Relaxed structures from a DFT study of an interstitial O2 molecule in amorphous In-Ga-Zn oxide (In:Ga:Zn = 10:1:1)

They can include metastable forms and reference structures, such as a clean host or a free molecule. Learned potentials proposed many of the starting structures, and made any amorphous part.

A periodic cell (Ga6In60O105Zn6), relaxed in r2SCAN:
177
Lattice="13.3636 0 0 0 13.3636 0 0 0 13.3636" pbc="T T T"
In 4.412 3.228 0.053
In 10.916 3.871 0.212
O 11.686 5.916 0.175
In 6.291 10.003 0.15
O 3.382 8.175 0.284
O 12.924 3.309 0.419
O 1.09 6.108 0.413
In 8.066 6.527 0.685
O 4.32 5.456 0.866
O 1.235 9.943 0.945
O 2.543 2.822 0.99
In 7.855 3.276 0.986
Zn 8.34 12.614 1.087
O 12.566 0.606 1.18
O 6.693 8.215 1.299
O 4.549 10.709 1.278
Ga 0.113 12.378 1.3
In 12.574 9.394 1.406
O 10.287 9.819 1.422
In 2.758 6.693 1.631
O 4.469 0.249 1.706
O 7.883 1.137 1.747
O 5.777 2.885 1.658
O 7.441 10.994 1.742
O 1.788 12.682 1.901
O 7.335 5.059 2.03
In 12.947 5.948 1.964
O 10.081 12.872 2.026
O 9.867 3.177 2.101
In 12.835 2.36 2.22
In 2.627 1.217 2.352
In 2.784 10.104 2.359
Zn 5.39 4.656 2.526
In 8.314 9.206 2.546
O 8.894 7.192 2.639
O 12.325 7.794 2.673
O 12.669 11.178 2.71
In 6.051 1.045 2.778
Zn 5.524 7.848 2.84
In 9.677 1.252 3.034
O 3.63 8.109 3.035
In 5.63 11.131 3.034
O 12.368 4.34 3.118
O 1.479 5.964 3.087
In 10.566 11.205 3.08
O 1.145 2.463 3.504
Zn 10.661 7.543 3.563
O 5.757 6.162 3.805
O 11.606 1.818 3.871
O 4.067 3.722 3.907
O 6.507 9.324 3.862
O 1.526 9.404 3.918
O 3.712 11.227 3.931
In 10.489 4.034 4.015
O 6.605 12.601 3.981
In 7.926 5.907 4.077
O 9.893 9.35 4.052
In 2.157 4.398 4.202
O 3.449 0.972 4.275
In 0.265 10.827 4.544
O 8.436 3.95 4.554
O 6.047 1.634 4.743
O 10.3 6.046 4.741
Ga 3.091 12.656 4.896
O 9.003 1.055 4.994
In 2.624 7.973 4.985
O 10.496 11.727 5.081
Ga 4.449 2.442 5.214
In 13.124 2.584 5.156
O 1.273 12.431 5.376
O 3.043 5.955 5.537
In 7.548 2.58 5.826
In 5.162 5.725 5.775
In 6.351 8.944 5.911
O 11.382 3.633 5.971
O 1.193 3.879 6.027
O 7.026 6.88 6.016
O 12.489 9.989 5.975
In 6.293 12.667 6.017
Ga 9.652 13.021 6.015
In 10.323 9.743 6.099
O 5.742 3.735 6.24
O 0.922 7.502 6.222
O 4.193 8.712 6.329
O 4.105 12.502 6.436
In 11.136 5.685 6.755
O 8.327 9.089 6.8
O 13.246 1.438 6.912
O 3.59 2.264 6.878
Ga 12.931 8.468 6.917
O 8.188 12.377 6.938
O 11.164 7.815 6.991
O 6.044 10.709 7.02
In 1.546 5.727 7.23
In 11.053 2.067 7.349
In 0.704 12.683 7.377
O 10.716 0.074 7.479
O 6.234 0.866 7.454
O 8.772 2.287 7.484
In 3.932 10.576 7.534
O 9.258 5.41 7.598
In 1.578 2.501 7.819
O 4.828 5.752 7.804
In 8.168 7.137 7.942
O 12.873 5.332 7.986
In 4.262 0.5 8.149
O 10.4 10.445 8.093
O 1.861 10.862 8.085
In 4.685 3.71 8.172
In 8.182 10.629 8.274
O 2.128 0.473 8.442
O 2.506 4.281 8.611
In 7.995 0.64 8.698
O 13.041 8.832 8.704
O 2.338 7.002 8.79
In 8.769 3.838 8.961
In 4.518 7.389 8.957
O 10.943 3.089 9.091
O 13.058 12.538 9.176
O 4.111 12.059 9.292
In 11.023 12.122 9.301
O 6.469 3.653 9.367
O 6.577 7.277 9.372
In 11.071 8.681 9.393
In 1.593 8.911 9.421
O 3.83 9.315 9.36
O 9.027 8.363 9.475
O 4.261 2.09 9.597
O 8.983 12.325 9.561
O 0.589 2.563 9.776
In 12.559 4.285 9.809
O 6.946 10.42 9.921
In 2.079 12.077 10.073
O 6.66 0.161 10.283
Zn 13.192 0.841 10.334
O 8.643 2.121 10.271
O 8.523 5.411 10.279
In 2.393 5.556 10.407
O 11.583 6.906 10.559
In 4.997 10.709 10.658
In 6.503 5.204 10.796
O 4.393 6.134 10.803
O 11.028 10.377 10.833
O 11.362 0.596 10.924
In 2.651 1.916 10.932
In 6.061 1.989 10.886
O 1.074 10.411 10.903
Ga 10.321 2.215 11.044
In 7.508 8.406 10.982
O 0.522 5.112 11.237
O 1.472 0.291 11.312
O 1.566 7.78 11.332
In 7.836 11.997 11.305
O 11.09 3.991 11.389
In 10.033 5.928 11.59
Zn 12.743 10.571 11.73
O 2.909 3.832 11.793
O 5.481 8.96 11.837
O 3.322 11.279 11.954
In 13.069 6.94 12.12
O 4.318 1.295 12.269
O 6.215 3.547 12.27
O 6.772 6.6 12.315
O 8.117 10.003 12.299
O 5.998 11.822 12.415
In 2.219 9.483 12.502
O 9.231 7.619 12.555
In 4.808 7.071 12.688
In 10.122 9.556 12.68
O 12.274 8.849 12.791
O 9.227 12.468 12.764
O 10.131 1.98 12.929
In 11.043 0.063 13.122
In 1.284 4.096 13.104
O 8.99 4.745 13.222
In 4.265 12.7 13.231
O 12.425 11.694 13.281
